Relaxed structures: AgCd on amorphous ZrO2

The learned potential PET-MAD made the oxide and the electrode by melting and quenching. DFT then relaxed the atoms toward forces of 0.1 eV/Å.

A periodic stack of oxide and electrode (Ag32Cd31O84Zr42), relaxed in r2SCAN:
189
Lattice="10.5 0 0 0 10.5 0 0 0 27.3667" pbc="T T T"
Zr 3.345 2.505 0.082
Zr 1.047 5.903 0.248
Zr 9.345 9.295 0.583
O 7.994 7.582 0.687
Zr 9.979 2.304 0.794
Zr 6.717 1.001 0.946
O 0.431 4.17 1.063
O 0.182 7.687 1.109
O 0.187 0.329 1.21
O 3.502 0.429 1.22
O 5.187 2.68 1.187
O 5 8.082 1.19
O 7.927 2.763 1.352
Zr 6.668 4.379 1.744
O 7.643 9.815 1.714
O 4.805 5.573 1.778
O 2.505 2.565 2.028
O 2.047 6.004 2.13
O 2.523 8.728 2.092
Zr 1.853 0.157 2.421
Zr 7.024 7.929 2.357
Zr 3.788 7.161 2.68
O 7.54 5.888 2.8
O 10.332 2.465 2.898
O 5.892 0.862 2.956
Zr 1.271 4.037 3.087
Zr 0.714 7.547 3.107
Zr 4.325 2.325 3.214
O 8.838 8.02 3.417
O 10.449 5.651 3.527
O 5.921 3.731 3.581
O 0.554 9.565 3.638
O 5.445 7.732 3.82
O 8.559 0.633 4.028
O 2.911 0.835 4.036
O 3.178 3.996 4.031
O 2.449 7.307 4.313
Zr 8.768 6.162 4.563
Zr 6.61 0.593 4.878
Zr 9.538 2.322 4.863
O 8.539 4.186 4.939
O 0.842 3.409 5.034
Zr 9.528 9.599 5.052
O 4.966 1.981 5.197
O 10.382 7.578 5.411
Zr 6.417 3.893 5.497
O 7.53 9.221 5.518
O 6.949 6.139 5.631
O 5.104 9.913 5.812
O 7.49 2.146 5.857
Zr 5.828 7.915 5.872
Zr 3.342 0.45 5.988
O 10.142 0.748 6.035
Zr 2.755 3.887 6.027
Zr 1.988 7.409 6.255
O 4.746 4.405 6.486
O 4.062 7.353 6.547
O 2.122 9.459 6.516
O 2.64 2.087 6.841
O 1.913 5.495 6.789
Cd 4.741 5.861 8.198
Ag 10.016 0.811 8.389
Cd 1.734 9.457 8.893
Cd 6.945 7.717 8.984
Ag 2.86 1.663 9.16
Cd 8.175 2.938 9.167
Cd 4.701 9.978 9.225
Cd 0.598 3.544 9.41
Ag 9.166 5.671 9.446
Ag 9.64 8.519 9.383
Ag 7.474 0.087 9.513
Ag 5.529 2.265 9.78
Ag 1.429 6.749 9.856
Cd 3.306 4.413 10.177
Ag 6.4 5.054 10.34
Ag 4.344 7.142 10.598
Ag 0.779 0.913 10.819
Cd 2.443 8.777 11.729
Cd 8.119 7.102 11.841
Ag 9.04 9.956 11.793
Cd 10.419 5.149 12.091
Cd 5.866 9.097 12.059
Ag 6.861 1.341 12.155
Cd 1.935 3.028 12.431
Cd 4.962 3.524 12.408
Cd 3.783 0.752 12.665
Ag 9.618 2.219 12.748
Ag 2.661 5.938 12.663
Ag 7.714 4.303 12.774
Ag 5.584 6.326 13.091
Ag 0.098 7.828 13.093
Ag 0.955 0.118 13.432
Cd 8.537 9.589 14.492
Cd 3.348 8.154 14.608
Ag 7.549 2.05 14.796
Ag 5.596 10.29 14.788
Cd 9.679 4.125 14.973
Ag 1.255 6.128 15.221
Cd 4.737 2.458 15.402
Cd 6.767 4.82 15.407
Ag 4.005 5.38 15.36
Cd 1.875 3.255 15.595
Ag 8.988 6.907 15.554
Ag 2.659 0.436 15.665
Ag 10.204 1.252 15.739
Ag 0.641 8.927 15.744
Cd 6.228 7.718 15.775
Cd 7.633 0.243 16.954
Cd 8.262 3.19 17.492
Cd 4.201 9.538 17.587
Ag 10.29 5.416 17.72
Ag 1.87 7.498 17.935
Ag 3.284 2.073 17.951
Cd 5.341 4.065 17.98
Ag 7.415 6.019 18.014
Cd 9.556 8.198 18.185
Ag 4.644 6.859 18.33
Cd 0.448 2.72 18.373
Cd 2.503 4.839 18.487
Cd 1.494 10.355 18.495
Ag 6.785 8.707 18.693
Cd 5.906 1.343 18.925
Cd 9.316 0.527 19.34
O 6.555 3.134 20.431
O 4.633 5.386 20.73
O 5.467 0.283 20.915
O 8.385 5.311 20.948
Zr 6.556 6.333 21.122
O 3.422 2.129 21.152
O 1.894 4.823 21.189
O 1.033 7.266 21.158
O 7.053 8.251 21.216
O 8.203 1.246 21.281
Zr 10.43 5.541 21.254
O 10.282 3.386 21.488
Zr 4.926 3.465 21.532
Zr 0.798 9.273 21.626
Zr 8.176 3.243 21.706
Zr 3.106 6.597 21.659
O 2.948 8.843 21.702
O 1.461 0.677 21.919
Zr 7.121 10.169 21.93
Zr 3.725 0.185 21.965
O 9.322 9.35 22.106
Zr 1.717 2.874 22.164
O 5.05 7.081 22.459
O 6.481 4.646 22.582
O 3.464 3.999 22.946
O 5.693 2.328 23.237
O 10.128 5.701 23.181
O 5.39 9.94 23.356
O 2.74 6.534 23.62
O 8.561 3.098 23.748
O 0.794 8.759 23.739
O 3.205 0.992 23.785
O 7.764 0.147 23.97
Zr 9.25 9.209 24.13
O 1.248 3.282 24.162
O 7.572 7.905 24.229
Zr 5.492 7.973 24.165
Zr 6.207 4.018 24.549
O 10.212 0.479 24.811
Zr 2.914 4.583 24.771
Zr 5.115 1.066 24.876
Zr 9.874 4.648 24.872
O 7.823 5.206 24.935
O 4.832 5.534 25.014
Zr 2.027 7.823 25.07
O 3.835 8.759 25.079
Zr 8.551 1.649 25.203
Zr 1.672 0.814 25.254
O 4.256 3.028 25.44
O 1.302 5.785 25.505
O 6.66 2.272 25.713
O 9.307 8.544 26.089
O 3.568 0.804 26.207
O 9.588 3.064 26.227
Zr 7.878 6.855 26.168
O 5.878 7.53 26.162
O 1.743 9.558 26.281
O 9.661 5.842 26.569
O 1.427 2.037 26.832
O 5.724 10.473 26.848
O 3.059 4.603 27.037
O 2.899 7.276 27.003
O 8.577 0.741 27.169
Zr 4.716 6.121 27.151
O 6.59 5.221 27.265
Zr 3.814 9.395 27.277

A periodic stack of oxide and electrode (Ag32Cd31O84Zr42), relaxed in r2SCAN:
189
Lattice="10.5 0 0 0 10.5 0 0 0 27.4589" pbc="T T T"
Zr 1.77 2.932 0.225
Zr 6.409 5.4 0.346
O 5.514 9.451 0.329
Zr 6.772 0.725 0.399
O 2.651 1.04 0.533
Zr 9.012 3.026 0.627
O 0.267 4.364 0.872
O 2.433 6.153 1.258
O 10.211 6.964 1.401
Zr 8.685 8.535 1.378
O 10.402 1.879 1.526
O 7.346 2.478 1.636
O 8.262 4.85 1.561
Zr 1.619 8.175 1.692
O 5.347 0.937 2.014
O 2.975 3.135 2.012
O 10.492 9.424 2.034
O 5.479 4.798 2.053
O 8.015 10.4 2.222
O 3.072 9.541 2.361
Zr 3.42 1.159 2.531
O 7.587 7.493 2.607
Zr 3.394 5.034 2.714
Zr 10.153 5.405 2.781
Zr 10.008 0.633 3.064
Zr 7.049 3.987 3.172
O 1.505 1.093 3.532
O 1.921 7.575 3.58
O 5.625 9.283 3.645
O 1.385 4.774 3.678
O 4.314 6.625 3.684
Zr 6.649 0.59 3.773
O 8.489 1.711 4.025
O 5.85 2.64 3.995
O 8.934 4.353 4.038
Zr 3.771 8.645 4.185
O 9.924 6.769 4.316
Zr 6.827 7.81 4.428
O 3.878 0.652 4.539
O 3.732 4.12 4.607
O 6.707 5.568 4.697
O 7.84 9.577 4.81
O 10.346 10.387 5.1
Zr 1.809 0.635 5.452
Zr 1.121 7.213 5.475
Zr 1.731 4.027 5.608
O 2.366 9.13 5.59
O 0.342 2.496 5.672
Zr 4.696 5.752 5.664
O 5.13 7.751 5.74
Zr 4.865 2.441 5.809
Zr 8.745 5.523 5.827
O 6.564 1.247 5.894
Zr 8.861 2.08 6.014
O 2.688 6.019 6.065
O 2.803 2.305 6.217
O 7.995 7.421 6.158
O 0.237 5.325 6.27
Zr 9.06 9.313 6.42
O 8.28 3.798 6.728
O 5.178 4.124 6.775
O 0.105 8.171 6.874
O 9.006 0.631 7.375
Ag 6.483 0.019 7.878
Cd 6.752 7.649 8.309
Ag 2.051 2.076 8.502
Ag 0.694 4.554 8.857
Ag 9.751 7.093 8.912
Cd 3.642 4.279 9.055
Cd 2.585 9.954 9.174
Ag 4.7 1.629 9.341
Cd 7.657 5.175 9.305
Cd 10.247 0.869 9.447
Cd 2.151 6.91 9.715
Ag 8.295 9.374 9.921
Ag 5.285 9.4 9.991
Ag 4.981 6.463 10.198
Ag 0.5 8.872 10.929
Cd 8.952 3.145 10.96
Cd 5.836 3.704 11.047
Ag 6.973 1.081 11.089
Cd 1.412 2.842 11.114
Cd 10.077 6.139 11.441
Ag 3.424 8.532 11.805
Cd 4.277 1.041 12.112
Cd 2.902 5.321 12.2
Cd 6.427 9.075 12.521
Cd 9.287 0.03 12.555
Ag 7.701 5.124 12.708
Ag 5.263 6.588 13.02
Cd 0.036 4.174 13.414
Ag 1.246 7.568 13.351
Cd 1.887 10.411 13.37
Cd 7.775 2.315 13.707
Ag 2.608 2.75 13.667
Cd 8.609 7.615 13.756
Ag 5.301 3.821 13.908
Ag 10.444 1.657 14.68
Ag 4.484 1.105 15.015
Ag 3.24 5.891 15.069
Ag 7.417 10.215 15.083
Cd 4.693 8.465 15.171
Ag 10.381 9.435 15.181
Cd 6.616 5.958 15.423
Cd 0.202 6.491 15.751
Cd 1.489 3.809 16.064
Cd 9.059 3.955 16.192
Ag 2.469 9.895 16.263
Cd 6.786 2.136 16.426
Ag 4.313 3.773 16.564
Ag 8.368 7.954 16.564
Cd 0.457 1.317 17.338
Ag 5.382 10.174 17.313
Ag 1.948 5.986 17.896
Ag 6.845 4.586 17.985
Ag 0.358 8.556 18.034
Cd 8.262 10.253 18.1
Cd 6.318 7.413 18.358
Cd 3.433 8.268 18.424
Cd 9.323 5.957 18.47
Ag 8.586 2.488 18.819
Ag 2.372 3.272 18.828
Ag 2.692 0.533 18.942
Cd 5.099 2.216 18.886
Cd 4.402 5.362 19.134
Ag 10.426 0.449 19.776
O 0.374 4.939 20.44
O 7.429 8.554 20.372
O 3.882 9.421 20.5
O 5.246 2.771 21.142
Zr 1.878 6.076 21.125
O 0.887 7.957 21.114
O 8.299 3.087 21.202
Zr 9.24 8.138 21.153
Zr 5.706 8.97 21.343
O 9.399 10.114 21.61
O 8.623 6.141 21.756
Zr 9.647 4.353 21.901
Zr 2.379 9.277 21.904
Zr 3.497 2.61 22.086
O 2.653 4.427 22.171
O 3.127 7.29 22.243
O 2.331 0.934 22.326
O 6.538 -0.001 22.39
Zr 6.747 2.952 22.546
O 5.957 7.355 22.491
O 0.709 5.946 23.063
O 4.239 9.389 23.053
O 8.943 8.227 23.241
O 0.212 3.225 23.427
Zr 8.47 10.294 23.368
O 5.005 2.049 23.592
O 8.324 4.215 23.603
O 5.85 4.457 23.577
Zr 7.638 6.228 23.628
O 1.169 9.434 23.625
O 7.618 1.724 23.946
Zr 4.378 7.377 23.934
O 2.809 2.828 24.161
Zr 1.673 4.529 24.183
Zr 5.354 0.135 24.316
Zr 1.474 1.033 24.267
O 9.925 0.766 24.409
Zr 0.45 7.665 24.518
O 3.702 5.41 24.749
O 7.058 9.602 24.797
O 9.149 6.414 24.942
O 6.239 6.833 24.945
Zr 9.152 2.681 24.956
O 2.484 7.493 24.958
Zr 4.718 3.618 25.124
O 3.007 0.335 25.265
O 4.697 8.865 25.449
O 1.075 5.55 25.869
O 0.731 2.459 25.955
O 5.376 1.038 26.268
O 8.981 4.2 26.362
O 0.018 7.945 26.416
Zr 6.52 8.332 26.366
O 6.08 3.99 26.511
O 8.293 1.734 26.71
Zr 2.989 6.348 26.669
O 3.17 4.02 26.751
Zr 9.804 6.032 26.893
Zr 3.716 10.054 27.012
O 4.964 6.635 27.23
O 7.953 9.562 27.27
O 7.813 6.932 27.374
O 2.646 8.37 27.408

A periodic stack of oxide and electrode (Ag32Cd31O84Zr42), relaxed in r2SCAN:
189
Lattice="10.5 0 0 0 10.5 0 0 0 27.2648" pbc="T T T"
Zr 4.735 0.684 0.036
O 3.135 2.243 0.098
O 5.766 5.479 0.132
Zr 7.773 9.531 0.079
O 9.715 3.285 0.241
Zr 7.799 2.227 0.283
Zr 4.063 4.202 0.253
O 5.697 2.609 0.388
O 1.786 8.262 0.509
O 1.004 0.865 0.766
O 9.756 8.86 0.822
O 8.899 0.649 0.939
O 3.025 5.812 1.042
O 8.074 6.064 1.149
O 3.368 10.315 1.133
O 6.447 0.294 1.177
O 0.352 5.893 1.62
Zr 6.088 6.837 1.602
O 1.487 3.423 1.689
O 4.73 8.264 1.892
O 7.393 8.46 1.989
O 7.785 3.143 2.13
Zr 2.591 1.646 2.152
O 4.118 3.83 2.349
Zr 9.908 3.862 2.267
Zr 2.695 8.692 2.285
Zr 10.194 0.017 2.407
Zr 9.31 7.218 2.394
O 4.591 1.296 2.589
Zr 2.406 5.014 2.909
Zr 5.942 2.742 2.969
Zr 5.711 9.925 2.973
O 0.302 8.511 3.144
O 1.736 10.49 3.084
O 10.273 2.019 3.174
O 8.961 5.312 3.341
O 6.069 6.173 3.435
O 2.58 6.994 3.497
O 6.757 1.009 3.86
O 3.945 9.582 3.922
O 0.661 4.39 4.049
O 9.181 10.227 4.133
O 2.526 2.191 4.245
O 8.798 7.44 4.52
O 5.743 3.382 4.829
O 6.5 9.061 4.753
O 3.182 4.957 4.866
Zr 2.744 0.169 5.148
Zr 6.548 7.033 5.122
Zr 0.498 2.511 5.174
Zr 9.581 5.478 5.225
Zr 10.412 8.797 5.274
Zr 7.713 0.03 5.468
Zr 2.783 6.893 5.56
O 0.74 0.542 5.653
O 0.555 6.767 5.736
O 2.014 8.809 5.667
O 9.281 3.479 5.795
Zr 3.696 3.247 5.945
O 7.579 5.485 5.952
O 4.73 7.171 5.952
O 3.966 1.226 6.3
Zr 6.998 3.549 6.479
O 1.768 3.191 6.608
O 8.981 9.359 6.593
O 7.348 1.585 6.66
O 5.13 3.789 7.255
Cd 5.263 8.226 8.102
Cd 1.446 0.446 8.697
Cd 4.353 0.752 8.66
Cd 0.759 3.744 8.698
Cd 2.223 6.344 8.652
Cd 8.189 8.57 8.679
Ag 9.829 6.151 8.889
Ag 6.948 6.104 9.001
Cd 7.242 1.274 9.079
Ag 8.343 3.816 9.405
Cd 5.022 3.839 9.568
Ag 3.076 8.924 9.605
Ag 9.961 1.667 10.11
Cd 0.311 8.414 10.251
Ag 4.554 6.553 10.389
Ag 6.022 9.727 10.495
Ag 2.593 2.374 10.613
Ag 8.658 9.994 11.399
Cd 8.56 6.935 11.481
Cd 1.035 0.151 11.937
Cd 7.856 2.354 11.922
Ag 6.466 4.962 11.894
Cd 3.114 4.81 12.108
Cd 2.56 7.741 12.093
Cd 5.028 2.413 12.213
Cd 0.165 3.199 12.31
Ag 3.907 10.218 12.35
Cd 5.842 7.785 12.608
Ag 0.514 5.929 12.867
Ag 6.538 0.039 13.336
Ag 10.183 8.558 13.393
Cd 2.523 2.05 13.578
Cd 8.647 4.84 13.913
Ag 9.305 0.863 14.013
Ag 6.692 2.887 14.541
Ag 2.14 9.614 14.491
Ag 6.138 5.901 14.814
Cd 2.699 6.588 14.831
Cd 7.777 8.248 15.126
Ag 4.783 8.527 15.115
Cd 1.037 4.148 15.17
Cd 4.082 3.957 15.294
Cd 4.499 0.89 15.482
Ag 10.415 6.761 15.732
Ag 1.017 1.358 15.821
Ag 7.375 0.52 16.085
Ag 9.091 2.94 16.117
Ag 10.089 9.538 16.064
Ag 2.262 8.468 17.023
Ag 6.443 4.128 17.112
Ag 4.444 6.319 17.081
Ag 9.228 5.119 17.94
Ag 4.912 9.077 17.944
Cd 1.604 5.791 18
Ag 3.64 3.617 18.144
Cd 2.71 0.566 18.223
Ag 5.581 1.356 18.154
Cd 0.803 2.938 18.29
Cd 9.765 7.921 18.407
Cd 6.878 6.862 18.458
Ag 10.323 0.35 18.622
Cd 7.63 9.892 18.781
Cd 8.159 2.588 18.884
O 1.966 6.248 20.241
O 2.799 9.643 20.645
O 5.053 1.249 20.706
O 4.414 4.425 20.66
O 7.363 3.559 20.889
O 10.445 8.324 20.919
Zr 4.836 9.774 20.965
O 6.893 9.499 21.055
Zr 3.638 6.129 21.352
Zr 1.073 10.063 21.361
Zr 5.423 2.994 21.534
O 10.078 4.684 21.64
O 4.931 7.646 21.578
Zr 0.643 6.505 21.708
O 7.453 6.523 21.814
Zr 8.47 8.597 21.794
O 1.62 1.553 22.035
Zr 8.14 4.656 22.308
Zr 0.695 3.173 22.623
O 2.236 7.353 22.637
O 9.453 10.228 22.643
O 1.915 4.82 22.661
O 4.373 10.254 23.002
O 9.694 7.178 23.069
O 4.198 2.657 23.211
O 6.507 3.857 23.227
O 4.438 5.628 23.235
Zr 6.024 6.895 23.343
O 1.706 9.872 23.255
O 9.395 2.763 23.425
O 6.924 1.123 23.553
O 7.36 8.639 23.679
Zr 2.916 1.02 23.829
Zr 8.908 0.885 24.207
O 1.786 2.801 24.448
Zr 3.027 4.62 24.432
O 7.594 5.99 24.442
O 4.775 8.134 24.394
Zr 2.675 8.311 24.372
Zr 5.86 9.953 24.473
Zr 6.014 2.689 24.767
Zr 9.174 7.624 24.941
O 4.679 1.121 25.225
O 2.706 6.464 25.311
O 0.757 8.05 25.425
O 4.591 3.992 25.52
O 2.524 10.143 25.544
O 0.073 1.194 25.584
O 9.211 9.61 25.567
O 7.442 0.914 25.927
O 7.511 3.566 25.92
O 9.826 6.023 26.129
O 1.996 4.417 26.405
O 7.638 7.655 26.413
O 5.731 9.539 26.429
Zr 7.78 5.511 26.503
Zr 0.637 9.827 26.547
Zr 1.035 2.601 26.763
Zr 1.3 6.417 26.983

A periodic stack of oxide and electrode (Ag32Cd31O84Zr42), relaxed in r2SCAN:
189
Lattice="10.5 0 0 0 10.5 0 0 0 27.4127" pbc="T T T"
O 5.674 4.011 0.106
Zr 6.81 8.872 0.138
Zr 3.195 9.717 0.116
O 8.233 3.293 0.24
Zr 7.283 5.479 0.197
O 7.676 0.203 0.267
Zr 6.401 2.014 0.381
Zr 3.778 6.112 0.521
O 1.78 6.261 0.668
O 9.995 1.489 1.043
O 7.875 7.461 1.225
O 0.178 3.962 1.286
O 2.196 0.36 1.369
O 3.465 8.116 1.353
O 10.113 9.246 1.385
O 4.864 1.597 1.714
O 3.048 4.324 1.735
O 10.303 6.699 1.997
O 5.732 9.261 1.997
O 7.657 4.834 2.139
O 5.099 6.266 2.145
O 7.273 1.977 2.305
Zr 8.951 3.139 2.269
Zr 0.563 0.394 2.519
Zr 1.241 5.28 2.486
Zr 3.537 2.624 2.816
Zr 9.106 8.027 2.993
Zr 6.311 0.368 3.188
Zr 4.4 8.064 3.19
O 8.13 9.857 3.355
Zr 6.335 5.38 3.534
O 1.836 1.727 3.572
O 9.749 1.712 3.628
O 2.501 6.726 3.616
O 9.979 4.312 3.723
O 4.873 3.895 3.842
O 0.128 9.485 4.038
O 7.639 6.935 4.105
O 4.667 1.328 4.309
O 2.123 4.147 4.302
O 3.094 9.153 4.42
O 5.662 9.287 4.533
O 10.212 6.971 4.664
O 5.072 6.653 4.774
Zr 0.506 2.859 4.919
O 7.231 1.287 5.006
O 7.301 4.198 4.963
Zr 1.471 8.004 5.04
Zr 8.95 0.229 5.144
Zr 3.438 5.385 5.273
Zr 5.728 2.759 5.488
Zr 9.024 5.429 5.466
Zr 6.725 7.883 5.947
Zr 4.344 10.187 5.928
O 10.432 1.277 6.053
O 8.193 9.175 6.133
O 10.319 4.205 6.303
O 2.349 6.683 6.277
O 4.513 4.15 6.404
O 7.801 6.375 6.744
O 5.077 1.332 6.852
O 5.214 8.76 7.001
Cd 1.4 10.333 7.341
Cd 9.919 8.366 8.214
Cd 6.761 1.654 8.437
Ag 1.2 3.881 8.532
Ag 3.942 4.752 8.704
Ag 3.462 1.872 8.764
Ag 1.93 6.867 8.789
Ag 6.984 5.282 9.032
Ag 9.032 3.076 9.195
Cd 4.832 7.407 9.174
Ag 8.829 0.144 9.503
Ag 3.054 9.636 9.541
Ag 0.94 1.287 9.729
Cd 9.89 5.749 9.749
Ag 7.72 7.87 10.125
Ag 5.543 3.215 10.384
Cd 5.973 10.116 10.363
Cd 2.654 3.76 11.037
Cd 1.302 7.137 11.617
Ag 3.956 1.202 11.659
Cd 7.968 3.944 11.788
Cd 5.956 6.111 11.842
Ag 4.078 8.467 11.927
Cd 9.462 9.204 11.878
Cd 9.814 1.712 11.981
Ag 1.622 10.088 12.085
Ag 6.934 1.343 12.54
Ag 0.271 4.538 12.545
Ag 8.772 6.573 12.579
Ag 6.793 8.687 12.931
Ag 5.168 3.542 13.105
Ag 1.808 2.112 13.323
Cd 3.356 5.839 13.255
Ag 4.858 0.227 14.1
Cd 2.766 8.779 14.455
Ag 0.438 6.932 14.612
Cd -0.001 9.874 14.617
Cd 8.796 4.661 14.747
Ag 9.749 2.029 14.941
Cd 1.335 4.2 15.147
Cd 7.596 10.418 15.142
Cd 5.668 5.42 15.234
Cd 3.733 2.545 15.43
Ag 6.803 2.609 15.434
Cd 8.132 7.44 15.382
Ag 5.383 8.332 15.639
Ag 2.946 6.46 16.052
Ag 5.267 0.492 16.916
Ag 0.91 0.771 17.102
Cd 0.304 8.455 17.24
Ag -0.001 5.628 17.344
Ag 7.608 4.638 17.363
Cd 3.234 8.976 17.528
Ag 2.191 3.635 17.743
Ag 5.011 3.492 17.859
Cd 5.312 6.395 18.056
Cd 7.291 1.869 18.391
Cd 9.971 2.973 18.353
Cd 8.304 7.105 18.613
Cd 3.236 1.225 18.791
Cd 9.042 10.148 18.82
Cd 6.075 9.137 18.918
Cd 2.409 6.245 18.951
O 0.133 3.041 20.843
O 10.484 10.04 20.807
O 6.976 2.414 20.887
O 7.119 5.855 20.921
O 2.561 1.231 21.117
O 5.263 0.107 21.181
O 10.206 6.626 21.258
O 4.833 7.96 21.341
O 2.337 8.046 21.396
Zr 7.157 0.468 21.478
O 4.494 4.281 21.493
Zr 0.435 1.287 21.755
Zr 6.554 4.096 21.766
Zr 10.438 4.786 21.896
Zr 3.59 6.359 21.872
Zr 0.396 8.443 21.875
Zr 6.702 7.418 21.965
Zr 3.617 9.776 22.039
O 7.953 9.058 22.15
Zr 3.214 2.862 22.262
O 2.044 4.851 22.312
O 9.001 1.289 22.527
O 8.497 4.317 22.755
O 1.709 9.872 23.04
O 5.337 6.282 23.189
O 1.357 2.33 23.288
O 3.906 1.254 23.437
O 6.755 0.384 23.578
O 6.231 3.261 23.599
O 2.88 6.979 23.793
O 7.785 7.098 23.815
O 10.263 8.549 23.844
O 4.393 9.117 23.816
O 0.081 5.314 23.86
Zr 8.013 2.102 24.156
O 3.426 3.719 24.166
Zr 8.289 9.173 24.298
Zr 1.969 5.281 24.626
Zr 8.663 5.445 24.612
Zr 1.833 8.662 24.823
Zr 5.096 0.325 24.976
Zr 4.954 7.321 25.028
Zr 2.292 1.948 25.124
O 8.874 0.439 25.164
O 9.152 3.386 25.174
Zr 5.188 3.776 25.378
O 6.41 8.925 25.36
O 6.865 5.089 25.526
O 2.866 10.463 25.543
O 6.54 1.928 25.709
O 1.057 6.845 25.664
O 3.958 5.496 25.883
O 1.49 3.784 25.968
O 4.119 2.133 26.062
O 0.589 1.389 26.165
O 3.451 8.043 26.166
O 8.849 8.595 26.38
O 9.174 5.79 26.667
O 0.988 9.154 26.687
Zr 10.274 3.128 26.884
O 5.782 6.984 27.037
O 5.089 10.3 27.027
Zr 9.732 10.441 27.009
Zr 0.002 7.337 27.404

A periodic stack of oxide and electrode (Ag32Cd31O84Zr42), relaxed in r2SCAN:
189
Lattice="10.5 0 0 0 10.5 0 0 0 27.2456" pbc="T T T"
Zr 2.188 2.901 0.16
Zr 2.101 8.29 0.197
Zr 9.778 0.49 0.27
O 0.575 9.504 0.524
Zr 7.603 3.218 0.613
Zr 9.86 5.932 0.649
O 3.31 4.473 0.731
O 5.937 10.03 1.005
O 3.626 1.707 1.09
O 0.835 4.237 1.204
O 1.04 6.856 1.224
O 3.291 9.565 1.175
O 0.934 1.631 1.315
O 3.691 6.944 1.281
O 6.392 7.446 1.307
O 8.641 9.708 1.647
O 5.973 4.717 1.718
O 8.807 1.781 1.831
O 6.29 2.159 1.808
O 8.746 4.563 1.766
O 9.07 7.075 2.156
Zr 4.818 8.493 2.202
Zr 2.316 5.508 2.252
Zr 7.228 0.415 2.533
Zr 2.536 0.694 2.481
Zr 10.312 3.035 2.774
Zr 7.287 6.196 2.751
Zr 5.495 3.361 3.332
O 3.637 4.399 3.432
Zr 9.518 8.722 3.352
O 0.624 4.824 3.639
O 6.034 9.508 3.589
O 3.463 9.726 3.616
O 0.827 9.975 3.622
O 3.982 1.727 3.724
O 5.445 6.938 3.682
O 1.511 2.152 3.75
O 2.685 6.843 3.872
O 7.113 4.543 4.071
O 8.522 10.265 4.169
O 6.438 1.581 4.259
O 7.956 7.518 4.301
O 9.452 2.267 4.498
O 0.267 7.677 4.724
Zr 2.155 8.648 4.882
Zr 4.799 0.231 5.028
Zr 4.119 5.932 5.132
Zr 2.964 2.98 5.23
Zr 0.475 0.963 5.349
O 4.929 3.966 5.425
Zr 0.576 5.797 5.432
Zr 6.384 8.216 5.388
O 4.373 8.586 5.582
Zr 7.922 1.19 5.727
O 2.395 4.838 5.778
O 9.284 5.199 6.035
Zr 7.386 4.735 6.101
O 5.989 6.316 6.149
O 1.924 10.164 6.106
O 6.513 10.186 6.13
O 4.093 1.542 6.364
O 1.478 2.298 6.39
O 9.545 0.535 6.666
O 7.296 2.852 6.702
Cd 2.362 7.075 7.818
Cd 5.265 2.758 7.934
Cd 2.614 0.777 8.049
Cd 5.419 6.322 8.572
Ag 10.093 7.519 8.885
Cd 0.504 4.8 8.984
Ag 7.341 8.382 8.957
Cd 9.39 10.373 8.977
Ag 3.353 4.455 9.224
Ag 8.101 5.606 9.338
Ag 4.405 8.896 9.321
Cd 1.538 9.317 9.766
Cd 6.564 0.498 10.017
Cd 8.827 2.743 9.97
Ag 1.078 1.905 10.158
Ag 6.098 3.847 10.244
Ag 3.978 1.863 10.357
Cd 3.88 6.594 11.225
Ag 1.817 4.343 11.647
Ag 8.87 8.017 11.594
Ag 6.08 8.765 11.78
Cd 9.602 5.212 11.861
Ag 1.199 7.349 11.871
Cd 6.651 5.961 12.012
Cd 3.316 9.471 12.139
Ag 0.447 10.106 12.334
Ag 10.176 2.392 12.596
Ag 7.423 3.158 12.646
Ag 4.553 3.893 12.628
Cd 8.171 0.248 12.664
Ag 5.37 0.989 12.712
Cd 2.508 1.807 12.859
Cd 2.654 5.834 14.057
Ag 10.274 6.754 14.225
Cd 7.528 7.627 14.237
Cd 4.668 8.227 14.609
Cd 1.813 8.712 14.783
Ag 5.457 5.458 14.869
Cd 0.475 3.881 14.992
Ag 8.265 4.793 14.976
Ag 9.537 9.572 14.954
Ag 8.833 1.907 15.225
Cd 6.048 2.556 15.208
Ag 6.75 10.264 15.224
Ag 3.284 3.292 15.34
Ag 3.859 0.417 15.351
Cd 1.073 1.076 15.494
Ag 1.214 6.114 16.591
Ag 8.997 7.155 16.78
Ag 6.207 7.766 17.081
Ag 3.94 5.711 17.291
Ag 3.435 8.595 17.296
Ag 0.605 9.348 17.323
Ag 6.719 4.946 17.452
Cd 9.492 4.425 17.766
Cd 8.336 9.817 17.8
Cd 4.722 2.925 17.933
Cd 5.478 0.033 17.96
Cd 1.907 3.642 18.075
Cd 2.622 0.781 18.205
Cd 7.523 2.2 18.168
Cd 10.273 1.513 18.412
Cd 1.407 7.319 19.024
O 2.681 0.552 20.622
O 2.938 7.556 20.742
O 0.021 6.781 20.766
O 7.025 1.369 20.89
O 1.96 4.518 21.116
O 0.003 2.711 21.224
O 8.508 4.37 21.226
O 4.943 5.071 21.238
Zr 2.004 2.31 21.28
O 7.025 7.123 21.375
O 5.247 9.861 21.474
Zr 3.232 9.359 21.57
Zr 8.496 2.349 21.672
Zr 10.454 4.965 21.679
Zr 6.759 5.262 21.905
Zr 3.299 5.903 21.896
O 3.833 2.467 22.24
Zr 10.283 8.07 22.331
O 8.607 9.198 22.318
O 1.234 9.521 22.259
Zr 5.594 1.279 22.359
Zr 6.559 8.625 22.519
O 6.752 3.083 22.747
O 4.588 7.616 23.033
O 1.522 6.771 23.064
O 9.314 6.389 23.169
O 1.622 1.791 23.41
O 6.762 0.055 23.49
O 9.124 1.525 23.466
O 0.358 4.259 23.502
O 3.448 9.947 23.538
O 3.141 4.828 23.688
O 6.578 5.506 23.899
Zr 1.471 10.322 24.209
Zr 3.284 2.856 24.257
O 10.329 8.979 24.296
Zr 8.642 10.143 24.303
O 5.109 1.93 24.396
O 8.49 3.961 24.649
O 7.415 8.197 24.559
Zr 1.505 5.643 24.704
Zr 10.135 2.808 24.841
Zr 6.438 3.545 24.825
Zr 8.319 6.148 24.917
Zr 4.069 8.268 24.883
O 0.078 0.79 25.518
O 1.591 3.601 25.584
O 4.622 4.125 25.724
O 2.385 9.245 25.668
O 5.231 9.714 25.8
O 3.077 1.559 25.925
O 10.284 5.713 25.875
O 2.765 6.812 25.87
O 5.407 7.206 26.126
O 8.213 10.167 26.309
O 6.572 2.108 26.434
O 7.006 4.799 26.558
Zr 4.914 0.958 26.705
O 9.338 2.626 26.779
O 8.427 7.127 26.774
Zr 6.937 8.568 26.796
Zr 4.986 5.51 27.206
